Relaxed point defects in MgZn2Te2Se (Cmc21)

Each is one defect in a periodic cell, named by the atoms that it adds and removes. Nearby atoms may have rearranged, and its site needn't be the most stable one. Unless it was free, the lattice is the bulk crystal's, which may come from another functional.

Se in place of one Mg atom (Mg7Se9Te16Zn16, charge -4), loosely relaxed in r2SCAN+rVV10:
48
Lattice="0 7.3957 -7.0297 0 7.3957 7.0297 12.7451 0 0" pbc="T T T"
Te 10.587 4.921 -4.587
Te 4.219 8.627 -4.592
Te 8.696 8.642 -4.643
Zn 11.238 9.623 -4.521
Se 6.392 5.005 -4.431
Zn 1.75 9.599 -3.932
Zn 8.473 6.192 -3.7
Zn 4.312 6.162 -3.642
Mg 6.463 9.967 -3.596
Mg 0.06 5.901 -3.264
Se 12.568 8.322 -2.964
Te 2.86 2.912 -1.538
Te 10.605 2.491 -1.25
Te 8.492 6.291 -1.06
Te 4.127 6.354 -1.057
Te 4.219 13.626 -1.083
Te 8.504 13.634 -1.051
Se 6.425 9.943 -1.021
Te 2.242 10.016 -1.045
Te 10.421 10.053 -0.955
Se 12.694 13.708 -1.001
Se 6.465 2.481 -0.853
Se 0.002 5.832 -0.704
Zn 8.533 1.351 -0.272
Mg 12.687 8.491 -0.328
Zn 4.395 8.79 -0.301
Zn 1.891 12.482 -0.315
Zn 4.327 1.289 -0.194
Zn 10.567 4.884 -0.219
Zn 10.781 12.475 -0.216
Mg 6.263 4.935 -0.084
Zn 8.4 8.782 -0.096
Mg 6.36 12.265 0.025
Zn 1.286 4.026 0.201
Se 0.4 1.982 1.013
Te 4.257 8.606 2.344
Te 2.18 12.314 2.327
Se 12.661 8.632 2.369
Te 10.553 4.853 2.452
Se 6.378 4.964 2.514
Te 8.377 8.58 2.512
Te 2.22 4.903 2.557
Zn 1.962 9.741 3.113
Zn 10.604 9.806 3.206
Zn 4.355 6.161 3.297
Zn 8.414 6.07 3.352
Mg 0.002 6.284 3.499
Mg 6.227 10.046 3.644

Se in place of one Mg atom (Mg7Se9Te16Zn16, charge +1, atomic moments summing to 0.7 μB), loosely relaxed in r2SCAN+rVV10:
48
Lattice="0 7.3957 -7.0297 0 7.3957 7.0297 12.7451 0 0" pbc="T T T"
Te 2.155 4.942 -4.558
Te 10.584 4.944 -4.559
Te 4.203 8.617 -4.542
Te 8.539 8.619 -4.542
Se 6.37 4.984 -4.439
Se 12.743 8.724 -4.385
Zn 4.337 6.134 -3.698
Zn 8.403 6.136 -3.696
Zn 2.027 9.828 -3.684
Zn 10.717 9.83 -3.686
Mg 12.743 6.346 -3.503
Mg 6.369 9.996 -3.479
Te 2.222 2.62 -1.102
Te 10.533 2.613 -1.098
Te 4.211 6.164 -1.057
Te 8.535 6.163 -1.056
Te 4.222 13.596 -1.056
Te 8.523 13.595 -1.059
Te 2.188 9.877 -1.046
Te 10.559 9.877 -1.049
Se 0.002 13.29 -0.976
Se 6.374 2.424 -0.913
Se 12.743 6.179 -0.925
Se 6.375 9.812 -0.921
Se 0.012 1.125 -0.504
Zn 4.346 8.658 -0.176
Zn 8.402 8.656 -0.175
Zn 4.36 1.233 -0.118
Zn 8.39 1.231 -0.12
Zn 2.017 5.107 -0.095
Zn 10.727 5.1 -0.096
Zn 2.129 12.327 -0.143
Zn 10.616 12.328 -0.142
Mg 0.001 8.557 0.04
Mg 6.374 12.194 0.035
Mg 6.373 4.803 0.051
Te 2.182 4.916 2.491
Te 10.562 4.918 2.491
Te 4.229 8.613 2.462
Te 8.517 8.614 2.463
Se 6.371 4.979 2.602
Se -0.001 8.685 2.612
Zn 4.346 6.142 3.337
Zn 8.397 6.142 3.336
Zn 2.056 9.848 3.252
Zn 10.689 9.85 3.257
Mg 0.001 6.274 3.501
Mg 6.374 10.007 3.548

Se in place of one Mg atom (Mg7Se9Te16Zn16, charge -1, atomic moments summing to 0.6 μB), relaxed in r2SCAN+rVV10:
48
Lattice="0 7.3957 -7.0297 0 7.3957 7.0297 12.7451 0 0" pbc="T T T"
Se 0.238 7.769 -6.235
Te 8.531 8.642 -4.653
Te 10.613 4.966 -4.63
Te 4.193 8.605 -4.59
Te 2.188 4.828 -4.539
Se 6.383 5.017 -4.487
Se 0.002 8.941 -4.03
Zn 8.447 6.17 -3.752
Zn 4.317 6.121 -3.706
Mg 0.068 6.396 -3.654
Zn 10.559 9.984 -3.686
Zn 2.178 9.957 -3.591
Mg 6.371 9.97 -3.526
Te 10.683 2.47 -1.108
Te 4.189 6.126 -1.068
Te 8.493 6.201 -1.113
Te 10.518 9.891 -1.054
Se 0.046 13.253 -1.12
Te 4.202 13.582 -1.055
Te 8.535 13.616 -1.098
Te 2.001 2.375 -1.012
Se 12.726 6.104 -1.038
Te 2.235 9.846 -0.985
Se 6.35 9.81 -0.955
Se 6.34 2.413 -0.944
Zn 8.5 1.362 -0.298
Zn 10.666 4.92 -0.328
Zn 4.245 1.302 -0.221
Zn 1.972 4.892 -0.249
Zn 8.385 8.658 -0.188
Zn 10.698 12.378 -0.231
Mg 12.727 8.478 -0.082
Zn 4.358 8.598 -0.145
Zn 2.069 12.321 -0.147
Mg 6.373 4.786 0.001
Mg 6.385 12.211 -0.022
Te 10.543 4.996 2.35
Te 2.182 4.962 2.405
Te 8.498 8.659 2.435
Te 4.235 8.608 2.49
Se 12.7 8.714 2.484
Se 6.373 4.971 2.567
Zn 4.346 6.133 3.337
Zn 8.401 6.179 3.297
Zn 10.661 9.896 3.346
Mg 12.726 6.34 3.421
Zn 2.007 9.752 3.371
Mg 6.368 10.048 3.537

Se in place of one Mg atom (Mg7Se9Te16Zn16, charge -3, atomic moments summing to 0.6 μB), loosely relaxed in r2SCAN+rVV10:
48
Lattice="0 7.3957 -7.0297 0 7.3957 7.0297 12.7451 0 0" pbc="T T T"
Te 2.197 4.929 -4.669
Te 10.623 4.932 -4.633
Te 4.258 8.606 -4.594
Te 8.68 8.607 -4.62
Se 6.369 4.989 -4.433
Zn 11.111 9.699 -4.32
Zn 8.462 6.132 -3.727
Zn 4.313 6.156 -3.592
Mg 6.474 9.967 -3.583
Zn 2.203 9.822 -3.439
Mg 0.08 6.019 -3.322
Se 0.188 8.497 -3.182
Te 2.722 2.855 -1.453
Te 10.475 2.581 -1.295
Te 8.409 6.28 -1.091
Te 10.507 9.967 -1.085
Te 4.201 13.623 -1.093
Te 8.509 13.598 -1.058
Te 4.069 6.332 -1.018
Se 6.459 9.942 -1.011
Se 12.691 13.67 -1.028
Se 6.442 2.449 -0.865
Se 12.689 5.866 -0.77
Te 2.375 10.048 -0.839
Mg 0.051 8.478 -0.431
Zn 10.793 12.399 -0.276
Zn 1.904 12.551 -0.26
Zn 4.303 1.286 -0.213
Zn 8.495 1.291 -0.226
Zn 10.502 4.986 -0.215
Zn 4.526 8.705 -0.213
Zn 8.451 8.768 -0.166
Mg 6.21 4.895 -0.076
Mg 6.337 12.262 0.027
Zn 1.074 3.919 0.225
Se 12.541 1.972 0.752
Se 12.741 8.615 2.33
Te 10.501 4.908 2.439
Te 4.293 8.563 2.417
Te 2.138 4.816 2.506
Se 6.358 4.961 2.52
Te 8.455 8.613 2.462
Zn 2.009 9.751 3.134
Zn 10.725 9.796 3.125
Zn 4.31 6.095 3.291
Zn 8.38 6.122 3.341
Mg 12.715 6.28 3.485
Mg 6.321 10.019 3.621

Te in place of one Mg atom (Mg7Se8Te17Zn16, charge +2), loosely relaxed in r2SCAN+rVV10:
48
Lattice="0 7.3957 -7.0297 0 7.3957 7.0297 12.7451 0 0" pbc="T T T"
Te 2.155 4.928 -4.581
Te 10.585 4.926 -4.581
Te 4.218 8.583 -4.573
Te 8.512 8.586 -4.573
Se 6.37 4.971 -4.462
Se 12.733 8.77 -4.244
Zn 4.345 6.109 -3.709
Zn 8.396 6.11 -3.709
Zn 2.147 9.863 -3.659
Zn 10.58 9.868 -3.662
Mg 12.742 6.268 -3.488
Mg 6.366 9.99 -3.492
Te 2.242 2.603 -1.137
Te 10.51 2.594 -1.132
Te 4.222 6.158 -1.078
Te 8.523 6.153 -1.079
Te 10.561 9.855 -1.05
Te 4.227 13.583 -1.074
Te 8.515 13.582 -1.075
Te 2.185 9.859 -1.043
Se 12.744 13.246 -1.049
Se 6.372 2.418 -0.939
Se 12.74 6.152 -0.932
Se 6.377 9.788 -0.94
Zn 4.355 8.646 -0.179
Zn 8.394 8.639 -0.178
Zn 2.151 12.312 -0.166
Zn 10.589 12.308 -0.165
Zn 4.381 1.217 -0.145
Zn 8.361 1.214 -0.145
Zn 2.033 5.103 -0.127
Zn 10.708 5.091 -0.124
Te 0.008 1.055 -0.022
Mg 6.371 4.789 0.042
Mg 0.001 8.53 0.017
Mg 6.371 12.167 0.016
Te 2.197 4.905 2.456
Te 10.547 4.909 2.461
Te 4.234 8.595 2.453
Te 8.513 8.599 2.454
Se 6.372 4.969 2.589
Se 0.002 8.66 2.583
Zn 2.054 9.817 3.185
Zn 10.698 9.816 3.188
Zn 4.354 6.129 3.327
Zn 8.388 6.133 3.327
Mg 0.003 6.249 3.421
Mg 6.373 10.002 3.526

Te in place of one Mg atom (Mg7Se8Te17Zn16, charge +1, atomic moments summing to 0.6 μB), loosely relaxed in r2SCAN+rVV10:
48
Lattice="0 7.3957 -7.0297 0 7.3957 7.0297 12.7451 0 0" pbc="T T T"
Te 2.13 4.949 -4.594
Te 10.582 4.943 -4.578
Te 4.187 8.602 -4.595
Te 8.489 8.6 -4.59
Se 6.36 4.983 -4.474
Se 12.676 8.792 -4.172
Zn 4.328 6.123 -3.725
Zn 8.395 6.128 -3.709
Zn 10.535 9.906 -3.663
Zn 2.098 9.858 -3.636
Mg 6.343 9.992 -3.504
Mg 12.727 6.298 -3.447
Te 2.276 2.613 -1.167
Te 10.599 2.511 -1.097
Te 4.219 6.153 -1.086
Te 8.511 6.179 -1.079
Se 12.728 13.183 -1.123
Te 4.195 13.595 -1.071
Te 8.502 13.598 -1.071
Te 2.206 9.825 -1.027
Te 10.536 9.872 -1.046
Se 6.407 2.424 -0.943
Se 12.713 6.132 -0.902
Se 6.369 9.803 -0.946
Zn 4.385 1.27 -0.188
Zn 8.451 1.273 -0.188
Zn 10.662 4.975 -0.185
Zn 4.37 8.619 -0.177
Zn 8.389 8.648 -0.176
Zn 2.103 12.285 -0.195
Zn 10.588 12.331 -0.17
Zn 2.024 5.077 -0.143
Mg 6.378 4.792 0.03
Mg 12.723 8.529 -0.002
Mg 6.357 12.188 0.001
Te 0.477 0.779 0.195
Te 10.522 4.931 2.43
Te 2.184 4.906 2.452
Te 4.228 8.607 2.452
Te 8.508 8.616 2.452
Se 6.362 4.979 2.584
Se 12.719 8.694 2.559
Zn 2.03 9.832 3.178
Zn 4.34 6.136 3.329
Zn 8.384 6.15 3.333
Zn 10.668 9.843 3.293
Mg 12.723 6.281 3.38
Mg 6.374 10.016 3.53

Mg in place of one Se atom (Mg9Se7Te16Zn16, charge +2), relaxed in r2SCAN+rVV10:
48
Lattice="0 7.3957 -7.0297 0 7.3957 7.0297 12.7451 0 0" pbc="T T T"
Te 4.344 8.453 -4.677
Te 8.407 8.458 -4.678
Te 2.115 4.94 -4.552
Te 10.616 4.926 -4.572
Se 6.369 4.883 -4.476
Mg 0.057 9.92 -4.088
Zn 4.346 5.99 -3.674
Zn 8.396 5.995 -3.686
Mg 12.726 6.513 -3.621
Zn 10.085 9.934 -3.569
Mg 6.381 9.949 -3.494
Zn 2.783 10.012 -3.516
Te 10.612 2.44 -1.053
Te 4.217 6.146 -1.063
Te 8.527 6.137 -1.071
Te 10.576 9.862 -1.051
Te 4.221 13.547 -1.082
Te 8.523 13.541 -1.089
Te 2.117 2.437 -1.04
Se 6.371 2.404 -1.007
Se 12.741 6.109 -1.039
Te 2.165 9.88 -1.036
Se 6.372 9.765 -0.943
Se 12.742 13.463 -0.894
Zn 4.34 1.262 -0.305
Zn 8.399 1.252 -0.304
Zn 2.029 4.946 -0.295
Zn 10.713 4.941 -0.285
Zn 4.356 8.598 -0.168
Zn 8.387 8.587 -0.18
Zn 10.664 12.363 -0.164
Zn 2.077 12.384 -0.139
Mg 6.373 4.752 0.002
Mg 12.739 8.419 0.002
Mg 6.375 12.15 0.001
Mg 12.728 1.023 0.07
Te 2.096 4.873 2.411
Te 10.634 4.861 2.409
Te 4.152 8.571 2.447
Te 8.586 8.562 2.436
Se 0 8.662 2.545
Se 6.365 4.926 2.565
Zn 4.356 6.119 3.334
Zn 8.387 6.108 3.328
Zn 2.01 9.834 3.34
Zn 10.727 9.825 3.33
Mg 6.374 9.897 3.468
Mg 12.728 6.346 3.603

Mg in place of one Se atom (Mg9Se7Te16Zn16, charge +4), relaxed in r2SCAN+rVV10:
48
Lattice="0 7.3957 -7.0297 0 7.3957 7.0297 12.7451 0 0" pbc="T T T"
Te 8.452 8.436 -4.694
Te 4.32 8.451 -4.699
Te 2.222 4.925 -4.65
Te 10.516 4.913 -4.648
Se 6.367 4.887 -4.463
Zn 4.384 6.032 -3.661
Zn 8.354 6.014 -3.652
Mg 6.387 9.924 -3.563
Zn 2.715 9.969 -3.581
Zn 10.048 9.959 -3.572
Mg 12.742 5.603 -3.308
Mg 12.734 11.14 -2.522
Te 2.264 2.476 -1.123
Te 10.501 2.465 -1.122
Te 4.199 6.13 -1.071
Te 8.544 6.12 -1.063
Te 2.151 9.842 -1.071
Te 10.583 9.839 -1.058
Se 12.743 13.364 -1.091
Te 4.264 13.53 -1.13
Te 8.478 13.527 -1.13
Se 6.381 2.39 -1.013
Se 6.371 9.783 -1.007
Se 12.742 6.044 -0.854
Mg 0.013 1.088 -0.702
Zn 4.406 1.201 -0.303
Zn 8.356 1.199 -0.302
Zn 2.066 4.908 -0.208
Zn 10.682 4.897 -0.208
Zn 4.472 8.532 -0.178
Zn 8.256 8.519 -0.168
Zn 2.156 12.391 -0.211
Zn 10.586 12.393 -0.209
Mg 6.367 4.736 -0.021
Mg 12.743 8.418 0.014
Mg 6.37 12.129 0.026
Te 4.211 8.526 2.399
Te 8.54 8.514 2.404
Te 10.658 4.849 2.46
Te 2.084 4.858 2.456
Se 6.366 4.896 2.529
Se 0.004 8.86 2.523
Zn 4.374 6.083 3.297
Zn 8.36 6.072 3.296
Mg 12.743 6.532 3.349
Zn 10.593 9.844 3.256
Zn 2.158 9.855 3.259
Mg 6.379 9.902 3.474

Mg in place of one Se atom (Mg9Se7Te16Zn16, charge -2), relaxed in r2SCAN+rVV10:
48
Lattice="0 7.3957 -7.0297 0 7.3957 7.0297 12.7451 0 0" pbc="T T T"
Zn 11.046 8.277 -4.82
Zn 1.638 8.803 -4.718
Te 4.339 8.618 -4.554
Te 2.056 5.122 -4.491
Te 8.381 8.617 -4.538
Se 6.374 4.893 -4.411
Te 10.7 5.084 -4.443
Zn 4.357 6.145 -3.698
Zn 8.39 6.14 -3.69
Mg 0.055 6.905 -3.355
Mg 6.359 10.091 -3.407
Mg 12.46 9.887 -3.109
Te 2.161 2.513 -1.065
Se 6.379 2.472 -0.965
Te 10.613 2.507 -1.034
Te 4.208 6.198 -1.028
Te 8.568 6.189 -1.016
Te 2.104 9.958 -1.046
Se 0.022 13.475 -1.031
Te 4.21 13.604 -1.02
Te 8.569 13.617 -1.002
Se 6.361 9.832 -0.856
Te 10.599 9.982 -0.914
Se 0.021 6.183 -0.816
Zn 4.35 1.313 -0.157
Zn 4.236 8.692 -0.184
Zn 8.451 8.67 -0.156
Zn 8.404 1.325 -0.138
Zn 2.029 4.971 -0.087
Zn 10.759 4.967 -0.09
Zn 2.024 12.38 -0.092
Zn 10.756 12.443 -0.039
Mg 0.031 0.991 0.15
Mg 6.382 4.835 0.05
Mg 6.388 12.24 0.051
Mg 0.013 8.579 0.158
Te 2.132 4.682 2.523
Te 10.694 4.704 2.542
Te 4.125 8.592 2.465
Te 8.599 8.568 2.492
Se 6.399 5.051 2.619
Se 0.009 8.766 2.693
Zn 4.218 6.066 3.357
Zn 8.572 6.051 3.382
Mg 0.051 6.308 3.436
Zn 2.058 10 3.361
Zn 10.679 9.955 3.381
Mg 6.363 9.885 3.506

Mg in place of one Se atom (Mg9Se7Te16Zn16, charge -4), loosely relaxed in r2SCAN+rVV10:
48
Lattice="0 7.3957 -7.0297 0 7.3957 7.0297 12.7451 0 0" pbc="T T T"
Zn 11.479 8.352 -4.751
Zn 1.243 8.47 -4.71
Te 2.054 4.966 -4.506
Te 10.688 4.959 -4.491
Te 4.149 8.691 -4.489
Te 8.587 8.688 -4.473
Se 6.373 5.031 -4.407
Zn 4.27 6.207 -3.735
Zn 8.477 6.204 -3.733
Mg 6.368 9.976 -3.523
Mg 0.012 6.646 -3.243
Mg 12.643 10.152 -3.213
Te 2.184 2.506 -1.104
Te 10.598 2.5 -1.086
Se 0.005 13.393 -1.123
Te 4.198 6.217 -1.033
Te 8.556 6.207 -1.026
Te 2.121 9.906 -1.041
Te 10.609 9.918 -0.995
Te 4.211 13.624 -0.995
Te 8.544 13.632 -0.979
Se 6.37 9.866 -0.923
Se 6.384 2.474 -0.847
Se 0.002 6.075 -0.708
Zn 4.285 8.725 -0.167
Zn 8.433 8.71 -0.155
Zn 4.303 1.313 -0.054
Zn 2.01 12.349 -0.111
Zn 10.742 12.374 -0.089
Mg 0.027 0.962 0.003
Zn 8.462 1.327 -0.043
Zn 2.075 4.925 -0.033
Zn 10.683 4.92 -0.016
Mg 6.373 4.877 0.083
Mg 0.004 8.533 0.112
Mg 6.379 12.24 0.055
Te 4.312 8.665 2.473
Te 8.438 8.653 2.491
Te 2.242 4.823 2.555
Te 10.522 4.832 2.585
Se 6.38 5.031 2.648
Se 0.002 8.722 2.659
Mg 0.021 6.266 3.339
Zn 2.124 9.893 3.301
Zn 10.625 9.887 3.318
Zn 4.287 6.186 3.357
Zn 8.465 6.188 3.388
Mg 6.373 10.086 3.633

Mg in place of one Se atom (Mg9Se7Te16Zn16, charge +1, atomic moments summing to 0.4 μB), loosely relaxed in r2SCAN+rVV10:
48
Lattice="0 7.3957 -7.0297 0 7.3957 7.0297 12.7451 0 0" pbc="T T T"
Te 4.338 8.524 -4.619
Te 8.471 8.503 -4.565
Te 10.592 4.949 -4.528
Te 1.957 5.098 -4.537
Se 6.302 4.87 -4.439
Zn 4.264 6.028 -3.701
Zn 8.333 6.026 -3.703
Mg 12.509 6.817 -3.547
Zn 10.771 9.145 -3.483
Zn 2.546 9.94 -3.533
Mg 6.429 9.982 -3.453
Te 2.223 2.532 -1.117
Te 10.597 2.464 -1.05
Te 8.514 6.14 -1.054
Te 4.232 6.17 -1.068
Te 8.519 13.536 -1.052
Se 12.723 6.15 -0.981
Te 2.147 9.867 -1.001
Te 10.521 9.858 -0.962
Se 12.712 13.358 -1.013
Te 4.196 13.561 -1.04
Se 6.411 2.387 -0.944
Se 6.37 9.776 -0.907
Mg 0.082 0.976 -0.375
Zn 2.03 5.021 -0.278
Zn 8.433 1.221 -0.172
Zn 4.358 1.271 -0.237
Zn 10.706 4.976 -0.19
Zn 4.34 8.628 -0.168
Zn 8.388 8.595 -0.132
Zn 10.646 12.341 -0.116
Zn 2.04 12.373 -0.125
Mg 6.373 4.759 0.024
Mg 6.36 12.153 0.037
Mg 12.677 8.479 0.067
Mg 0.051 2.67 2.099
Te 2.144 4.909 2.417
Te 10.623 4.635 2.458
Te 8.598 8.505 2.491
Te 4.157 8.623 2.457
Se 6.358 4.957 2.593
Se 0.018 8.663 2.621
Zn 10.721 9.84 3.329
Zn 2.018 9.961 3.277
Zn 8.445 6.027 3.359
Zn 4.365 6.176 3.376
Mg 12.65 6.246 3.477
Mg 6.405 9.885 3.523

Mg in place of one Se atom (Mg9Se7Te16Zn16, charge -1, atomic moments summing to 0.3 μB), relaxed in r2SCAN+rVV10:
48
Lattice="0 7.3957 -7.0297 0 7.3957 7.0297 12.7451 0 0" pbc="T T T"
Zn 10.899 7.537 -5.239
Te 2.082 5.054 -4.499
Te 4.137 8.638 -4.517
Te 8.466 8.665 -4.507
Te 10.668 4.885 -4.45
Se 6.388 4.963 -4.412
Zn 1.554 9.495 -3.901
Zn 8.43 6.136 -3.68
Zn 4.341 6.157 -3.683
Mg 11.458 9.615 -3.684
Mg 0.089 6.853 -3.427
Mg 6.261 10.025 -3.423
Te 2.194 9.919 -1.087
Te 2.164 2.526 -0.978
Te 10.642 2.557 -1.016
Te 4.272 6.222 -1.018
Te 8.587 6.225 -1.028
Te 10.667 9.96 -0.986
Te 4.272 13.612 -1.004
Te 8.625 13.629 -1.009
Se 6.392 2.46 -0.907
Se 0.096 6.205 -0.891
Se 6.406 9.843 -0.867
Se 0.112 13.546 -0.947
Zn 10.796 5.061 -0.169
Zn 8.501 8.714 -0.177
Zn 4.352 1.301 -0.112
Zn 8.449 1.34 -0.134
Zn 2.102 5.025 -0.084
Zn 4.307 8.716 -0.136
Zn 2.101 12.354 -0.125
Zn 10.821 12.438 -0.083
Mg 6.425 4.84 0.067
Mg 0.079 8.579 0.1
Mg 6.447 12.242 0.05
Mg 0.041 1.108 0.212
Te 2.214 4.807 2.526
Te 10.699 4.844 2.471
Te 4.159 8.643 2.51
Te 8.538 8.566 2.482
Se 6.417 5.004 2.638
Se 0.03 8.707 2.658
Zn 4.314 6.132 3.376
Zn 8.53 6.064 3.375
Zn 10.681 9.74 3.417
Zn 2.019 9.943 3.419
Mg 0.095 6.287 3.521
Mg 6.374 9.966 3.555

Mg in place of one Se atom (Mg9Se7Te16Zn16, charge -3, atomic moments summing to 0.4 μB), loosely relaxed in r2SCAN+rVV10:
48
Lattice="0 7.3957 -7.0297 0 7.3957 7.0297 12.7451 0 0" pbc="T T T"
Zn 11.422 8.363 -4.848
Zn 1.307 8.457 -4.803
Te 2.054 5.041 -4.484
Te 10.677 5.029 -4.472
Te 4.191 8.685 -4.502
Te 8.545 8.679 -4.481
Se 6.368 4.979 -4.407
Zn 4.311 6.208 -3.726
Zn 8.422 6.203 -3.714
Mg 6.368 10.008 -3.49
Mg 0.002 6.713 -3.239
Mg 12.656 10 -3.116
Te 2.196 2.53 -1.098
Te 10.586 2.518 -1.078
Se 0.005 13.395 -1.113
Te 4.201 6.206 -1.03
Te 8.551 6.192 -1.019
Te 2.119 9.934 -1.003
Te 10.62 9.942 -0.958
Te 4.199 13.621 -0.999
Te 8.551 13.63 -0.984
Se 6.384 2.464 -0.892
Se 6.374 9.852 -0.897
Se 0.005 6.139 -0.718
Zn 4.287 8.698 -0.177
Zn 8.446 8.683 -0.167
Mg 0.034 0.974 -0.083
Zn 4.328 1.314 -0.076
Zn 8.436 1.324 -0.056
Zn 2.012 12.383 -0.083
Zn 10.738 12.406 -0.069
Zn 10.705 4.946 -0.038
Zn 2.058 4.954 -0.041
Mg 6.371 4.848 0.077
Mg 6.375 12.241 0.054
Mg 0.009 8.571 0.171
Te 4.228 8.632 2.466
Te 8.521 8.621 2.482
Te 2.176 4.762 2.553
Te 10.586 4.768 2.566
Se 6.376 5.042 2.643
Se 0.007 8.756 2.702
Zn 10.648 9.938 3.34
Zn 2.106 9.951 3.325
Zn 4.238 6.132 3.362
Zn 8.508 6.126 3.384
Mg 0.016 6.29 3.356
Mg 6.373 9.998 3.579

Mg in place of one Te atom (Mg9Se8Te15Zn16, charge +4), relaxed in r2SCAN+rVV10:
48
Lattice="0 7.3957 -7.0297 0 7.3957 7.0297 12.7451 0 0" pbc="T T T"
Te 8.759 8.392 -4.668
Te 10.565 4.801 -4.524
Te 2.128 4.923 -4.461
Te 4.347 8.597 -4.474
Se 12.706 8.594 -4.451
Se 6.343 4.973 -4.381
Zn 2.015 9.697 -4.439
Zn 10.721 9.853 -3.731
Zn 8.429 6.001 -3.635
Zn 4.327 6.063 -3.605
Mg 6.853 9.85 -3.604
Mg 12.654 6.233 -3.416
Mg 4.346 11.113 -2.761
Te 10.468 2.507 -1.1
Se 6.157 9.923 -1.075
Te 10.513 9.918 -1.106
Te 8.471 13.546 -1.082
Te 2.056 2.417 -0.996
Te 4.109 6.104 -0.989
Te 8.415 6.176 -1.029
Te 4.147 13.522 -1.014
Se 6.34 2.373 -0.877
Se 12.698 6.05 -0.865
Se 12.599 13.47 -0.89
Zn 8.392 1.212 -0.227
Zn 4.287 1.364 -0.164
Zn 10.591 4.943 -0.194
Zn 8.427 8.629 -0.202
Zn 1.954 4.886 -0.101
Zn 10.563 12.339 -0.076
Mg 12.521 1.084 0.002
Zn 4.74 8.325 0.032
Mg 6.316 4.736 0.073
Mg 6.394 12.23 0.133
Zn 1.902 12.893 0.103
Mg 12.167 8.227 0.242
Te 10.508 4.887 2.434
Te 8.44 8.562 2.413
Te 4.177 8.752 2.488
Te 2.137 4.899 2.614
Se 6.257 4.899 2.683
Se 12.707 8.613 2.654
Zn 8.381 6.109 3.345
Zn 4.31 6.368 3.321
Zn 10.622 9.741 3.335
Zn 1.928 9.83 3.369
Mg 12.601 6.248 3.61
Mg 6.422 10.019 3.616

Mg in place of one Te atom (Mg9Se8Te15Zn16, charge -2), relaxed in r2SCAN+rVV10:
48
Lattice="0 7.3957 -7.0297 0 7.3957 7.0297 12.7451 0 0" pbc="T T T"
Se 12.418 8.442 -4.655
Te 8.444 8.581 -4.608
Te 4.079 8.593 -4.477
Se 6.374 4.941 -4.413
Te 2.176 4.951 -4.426
Zn 8.459 6.078 -3.735
Zn 10.603 9.796 -3.721
Zn 4.364 6.156 -3.565
Mg 6.309 9.926 -3.451
Mg 12.717 6.219 -3.392
Zn 1.436 9.281 -3.188
Mg 2.878 10.712 -1.626
Te 10.579 2.603 -1.167
Te 8.579 6.186 -1.082
Te 10.769 9.875 -1.105
Te 8.459 13.6 -1.076
Se 12.63 13.613 -1.084
Te 2.18 2.473 -1.01
Te 4.067 13.376 -0.979
Se 6.323 2.364 -0.906
Te 4.278 6.234 -0.929
Se 6.548 9.775 -0.903
Se 0.133 6.31 -0.829
Mg 0.73 9.101 -0.419
Zn 4.132 8.925 -0.268
Zn 10.659 12.394 -0.319
Zn 8.45 1.307 -0.226
Zn 10.814 5.094 -0.21
Zn 8.604 8.694 -0.224
Zn 4.283 1.143 -0.072
Mg 12.674 1.135 -0.129
Zn 2.105 4.978 -0.11
Mg 6.403 4.778 0.04
Mg 6.339 12.139 0.028
Zn 1.232 11.756 0.121
Te 10.61 4.893 2.421
Te 8.563 8.576 2.437
Se 0.116 8.712 2.359
Te 10.606 12.256 2.367
Te 4.218 8.571 2.48
Te 2.181 4.729 2.584
Se 6.37 4.932 2.611
Zn 10.801 9.761 3.197
Zn 8.43 6.094 3.307
Zn 4.302 6.119 3.406
Mg 0.077 6.347 3.388
Zn 2.065 9.837 3.373
Mg 6.365 9.933 3.546

Mg in place of one Te atom (Mg9Se8Te15Zn16, charge -4), loosely relaxed in r2SCAN+rVV10:
48
Lattice="0 7.3957 -7.0297 0 7.3957 7.0297 12.7451 0 0" pbc="T T T"
Se 12.461 8.521 -4.663
Te 10.611 4.893 -4.63
Te 2.176 4.936 -4.54
Se 6.385 4.954 -4.453
Te 4.099 8.628 -4.543
Te 8.392 8.64 -4.519
Zn 8.448 6.106 -3.719
Zn 4.332 6.171 -3.653
Zn 10.619 9.793 -3.67
Mg 0.039 6.282 -3.45
Mg 6.151 10.012 -3.337
Zn 1.541 9.39 -3.152
Mg 3.304 10.562 -1.668
Te 10.572 2.549 -1.117
Te 8.57 6.217 -1.072
Te 10.859 9.871 -1.058
Se 12.605 13.62 -1.104
Te 2.182 2.529 -1.014
Te 4.292 6.105 -1.013
Te 8.43 13.556 -1.03
Se 6.44 2.441 -0.92
Se 0.014 6.311 -0.898
Te 4.025 13.471 -0.945
Se 6.387 9.698 -0.827
Mg 0.958 9.025 -0.454
Zn 8.578 8.799 -0.264
Zn 10.67 12.371 -0.292
Zn 10.776 5.049 -0.223
Zn 2.022 5.06 -0.173
Zn 1.388 11.698 -0.208
Mg 12.733 1.133 -0.131
Zn 4.374 1.187 -0.142
Zn 8.452 1.268 -0.148
Mg 6.441 4.802 0.049
Zn 3.597 8.572 -0.021
Mg 6.234 12.096 -0.014
Te 10.578 4.895 2.435
Te 8.598 8.589 2.448
Se 0.104 8.741 2.399
Te 2.116 4.772 2.454
Se 6.364 4.965 2.612
Te 4.258 8.52 2.636
Zn 8.417 6.122 3.339
Zn 10.811 9.779 3.254
Mg 0.064 6.37 3.369
Zn 2.079 9.853 3.386
Zn 4.225 6.009 3.473
Mg 6.416 9.963 3.543
